Crystal record: La2Ta4Si3GeC2 (I4mm)

La2Ta4Si3GeC2 was built from LaW2Si2C (P4/mmm; itself a constructed crystal) by replacing W by Ta, then replacing 25% of the Si by Ge in an ordered pattern.

Structure relaxed by r2SCAN in the program VASP. Also run on that structure: optB86b-vdW (VASP). Relaxed separately: the machine-learned potential PET-MAD-S 1.6.

Computing times, on virtual CPUs of a shared Intel Xeon server
Method | k-points | One run
r2SCAN (VASP) | 6×6×6 | not given
r2SCAN (GPAW) | 6×6×6 | 28 min on 8 CPUs
optB86b-vdW (VASP) | 6×6×6 | not given
r2SCAN-L (VASP) | 6×6×6 | not given
PET-MAD-S 1.6 | n/a | under 1 s on 1 CPU
One run is the wall time to compute the 12-atom cell from scratch, at fixed geometry with those k-points, plus any analysis of its bands, orbitals and charges, which differs between methods.

The formation energy's elemental references include diamond-cubic C. The density of states is a broadened average over interpolated bands, and can be 20% or more from the value at the Fermi level itself.

data_La2Ta4Si3GeC2
_symmetry_space_group_name_H-M 'I4mm'
_symmetry_Int_Tables_number 107
_cell_length_a 6.086
_cell_length_b 6.086
_cell_length_c 11.49
_cell_angle_alpha 90
_cell_angle_beta 90
_cell_angle_gamma 90
loop_
_atom_site_label
_atom_site_fract_x
_atom_site_fract_y
_atom_site_fract_z
C1 0 0.5 0.2488
Ge1 0 0 0.1024
Si1 0 0 0.6076
Si2 0 0 0.3952
Si3 0 0 0.8887
La1 0 0.5 0.0009
Ta1 0.2508 0.2508 0.2516

At 0 K, PET-MAD-S 1.6 finds no imaginary vibration in a supercell of 48 atoms.

Formation energy (eV/atom): r2SCAN gives −0.673, PET-MAD-S 1.6 gives −0.703
Volume per atom (Å³): r2SCAN gives 17.73, PET-MAD-S 1.6 gives 17.53
Bulk modulus (GPa): PET-MAD-S 1.6 gives 138
Density of states within 0.4 eV of E_F (states/eV per atom): r2SCAN gives 0.50, optB86b-vdW gives 0.54

It has no band gap in r2SCAN, and the states at the Fermi level are mainly Ta d.